Relaxed structures: R-3m SrSn2As2(0001) on Pnnm CuSe2(010)

7 cells of SrSn2As2(0001) on 6 of CuSe2(010), with [10-10] along [001]; the film is strained by +2.0% and +1.4% in the plane and −1.7% along its normal. The learned potential PET-MAD placed the film on the substrate, for up to three pairs of terminations. DFT then relaxed up to 6 Å on each side of the interface, with the rest of the substrate held and the rest of the film rigid, and the same atoms of each slab alone.

The interface (28 As, 24 Cu, 48 Se, 28 Sn and 14 Sr atoms), relaxed in r2SCAN+rVV10:
142
Lattice="-7.4743 0 0 -3.7371 -15.018 0 0 0 43.2" pbc="T T F"
Se -7.483 -11.105 7.354
Se -3.746 -11.105 7.354
Se -7.483 -6.099 7.354
Se -3.746 -6.099 7.354
Se -7.483 -1.093 7.354
Se -3.746 -1.093 7.354
Cu -9.351 -12.466 8.266
Cu -5.614 -12.466 8.266
Cu -5.614 -7.46 8.266
Cu -1.877 -7.46 8.266
Cu -5.614 -2.454 8.266
Cu -1.877 -2.454 8.266
Se -7.48 -14.129 8.627
Se -3.743 -14.129 8.627
Se -7.48 -9.123 8.627
Se -3.743 -9.123 8.627
Se -7.48 -4.117 8.627
Se -3.743 -4.117 8.627
Se -9.348 -11.549 10.546
Se -5.611 -11.549 10.546
Se -5.611 -6.543 10.546
Se -1.874 -6.543 10.546
Se -5.611 -1.537 10.546
Se -1.874 -1.537 10.546
Cu -7.481 -14.998 11.178
Cu -3.744 -14.998 11.178
Cu -7.481 -9.992 11.178
Cu -3.744 -9.992 11.178
Cu -7.481 -4.986 11.178
Cu -3.744 -4.986 11.178
Se -9.347 -13.455 11.908
Se -5.609 -13.455 11.908
Se -9.347 -8.449 11.908
Se -5.609 -8.449 11.908
Se -5.609 -3.443 11.908
Se -1.872 -3.443 11.908
Se -7.49 -5.951 13.648
Se -3.727 -5.947 13.649
Se -7.476 -0.946 13.649
Se -7.484 -10.957 13.662
Se -3.729 -10.96 13.652
Se -3.732 -0.935 13.665
Cu -5.616 -12.482 14.35
Cu -5.616 -7.48 14.333
Cu -5.605 -2.472 14.336
Cu -9.337 -12.491 14.351
Cu -1.866 -7.484 14.359
Cu -1.87 -2.468 14.358
Se -7.481 -14.051 15.026
Se -3.734 -14.036 14.982
Se -7.477 -9.047 15.02
Se -3.738 -9.035 14.985
Se -7.472 -4.026 14.988
Se -3.742 -4.031 14.99
Se -5.634 -6.566 16.812
Se -5.623 -11.58 16.884
Se -5.625 -1.579 16.875
Se -9.343 -11.606 16.97
Se -1.85 -6.604 17.001
Se -1.863 -1.589 16.972
Cu -3.731 -14.974 17.239
Cu -3.753 -10.012 17.237
Cu -7.449 -9.996 17.329
Cu -3.76 -5.063 17.259
Cu -7.439 -4.957 17.27
Cu -3.749 -0.051 17.335
Se -5.631 -13.63 18.115
Se -1.896 -3.7 18.109
Se -9.319 -13.639 18.229
Se -9.341 -8.69 18.185
Se -5.575 -8.533 18.172
Se -5.549 -3.561 18.212
Sn -7.63 -7.132 20.544
Sn -7.621 -11.419 20.562
Sn -3.912 -4.959 20.631
Sn -7.609 -2.796 20.593
Sn -3.88 -0.678 20.59
Sn -3.854 -13.498 20.683
Sn -3.895 -9.247 20.673
As -6.409 -13.548 22.008
As -10.07 -11.392 22.024
As -6.429 -9.249 22.003
As -2.655 -7.118 21.998
As -6.41 -4.938 21.99
As -2.677 -2.822 22
As -6.349 -0.639 21.992
Sr -8.864 -13.538 23.932
Sr -5.154 -11.389 23.899
Sr -8.878 -9.239 23.928
Sr -5.16 -7.094 23.887
Sr -1.416 -4.957 23.904
Sr -5.147 -2.807 23.902
Sr -1.411 -0.67 23.902
As -3.895 -13.534 25.895
As -7.633 -11.389 25.895
As -3.895 -9.244 25.895
As -7.633 -7.098 25.895
As -3.895 -4.953 25.895
As -7.633 -2.807 25.895
As -3.895 -0.662 25.895
Sn -6.388 -13.54 27.223
Sn -10.125 -11.395 27.223
Sn -6.388 -9.249 27.223
Sn -2.651 -7.104 27.223
Sn -6.388 -4.958 27.223
Sn -2.651 -2.813 27.223
Sn -6.388 -0.667 27.223
Sn -8.873 -13.536 29.419
Sn -5.136 -11.391 29.419
Sn -8.873 -9.245 29.419
Sn -5.136 -7.1 29.419
Sn -1.399 -4.954 29.419
Sn -5.136 -2.809 29.419
Sn -1.399 -0.663 29.419
As -3.891 -13.537 30.746
As -7.628 -11.392 30.746
As -3.891 -9.246 30.746
As -7.628 -7.101 30.746
As -3.891 -4.955 30.746
As -7.628 -2.81 30.746
As -3.891 -0.664 30.746
Sr -6.38 -13.535 32.687
Sr -10.117 -11.39 32.687
Sr -6.38 -9.244 32.687
Sr -2.642 -7.099 32.687
Sr -6.38 -4.953 32.687
Sr -2.642 -2.808 32.687
Sr -6.38 -0.662 32.687
As -8.871 -13.536 34.589
As -5.134 -11.391 34.589
As -8.871 -9.245 34.589
As -5.134 -7.1 34.589
As -1.397 -4.954 34.589
As -5.134 -2.809 34.589
As -1.397 -0.663 34.589
Sn -3.887 -13.538 35.949
Sn -7.624 -11.393 35.949
Sn -3.887 -9.248 35.949
Sn -7.624 -7.102 35.949
Sn -3.887 -4.957 35.949
Sn -7.624 -2.811 35.949
Sn -3.887 -0.666 35.949

The strained slab of R-3m SrSn2As2(0001) alone (28 As, 28 Sn and 14 Sr atoms), relaxed in r2SCAN+rVV10:
70
Lattice="-7.4743 0 0 -3.7371 -15.018 0 0 0 28.8" pbc="T T F"
Sn -3.878 -13.537 6.708
Sn -7.615 -11.392 6.708
Sn -3.878 -9.247 6.708
Sn -7.615 -7.101 6.708
Sn -3.878 -4.956 6.708
Sn -7.615 -2.81 6.708
Sn -3.878 -0.665 6.708
As -6.372 -13.537 8.081
As -10.109 -11.391 8.081
As -6.372 -9.246 8.081
As -2.635 -7.101 8.081
As -6.372 -4.955 8.081
As -2.635 -2.81 8.081
As -6.372 -0.664 8.081
Sr -8.861 -13.537 10.017
Sr -5.124 -11.391 10.017
Sr -8.861 -9.246 10.017
Sr -5.124 -7.1 10.017
Sr -1.387 -4.955 10.017
Sr -5.124 -2.809 10.017
Sr -1.387 -0.664 10.017
As -3.872 -13.537 11.973
As -7.609 -11.391 11.973
As -3.872 -9.246 11.973
As -7.609 -7.101 11.973
As -3.872 -4.955 11.973
As -7.609 -2.81 11.973
As -3.872 -0.664 11.973
Sn -6.365 -13.542 13.301
Sn -10.102 -11.397 13.301
Sn -6.365 -9.252 13.301
Sn -2.628 -7.106 13.301
Sn -6.365 -4.961 13.301
Sn -2.628 -2.815 13.301
Sn -6.365 -0.67 13.301
Sn -8.85 -13.538 15.497
Sn -5.113 -11.393 15.497
Sn -8.85 -9.248 15.497
Sn -5.113 -7.102 15.497
Sn -1.376 -4.957 15.497
Sn -5.113 -2.811 15.497
Sn -1.376 -0.666 15.497
As -3.868 -13.539 16.824
As -7.605 -11.394 16.824
As -3.867 -9.248 16.824
As -7.605 -7.103 16.824
As -3.868 -4.958 16.824
As -7.605 -2.812 16.824
As -3.867 -0.667 16.824
Sr -6.356 -13.537 18.765
Sr -10.094 -11.392 18.765
Sr -6.356 -9.247 18.765
Sr -2.619 -7.101 18.765
Sr -6.356 -4.956 18.765
Sr -2.619 -2.81 18.765
Sr -6.356 -0.665 18.765
As -8.848 -13.538 20.667
As -5.111 -11.393 20.667
As -8.848 -9.248 20.667
As -5.111 -7.102 20.667
As -1.374 -4.957 20.667
As -5.111 -2.811 20.667
As -1.374 -0.666 20.667
Sn -3.864 -13.541 22.027
Sn -7.601 -11.395 22.027
Sn -3.864 -9.25 22.027
Sn -7.601 -7.104 22.027
Sn -3.864 -4.959 22.027
Sn -7.601 -2.814 22.027
Sn -3.864 -0.668 22.027
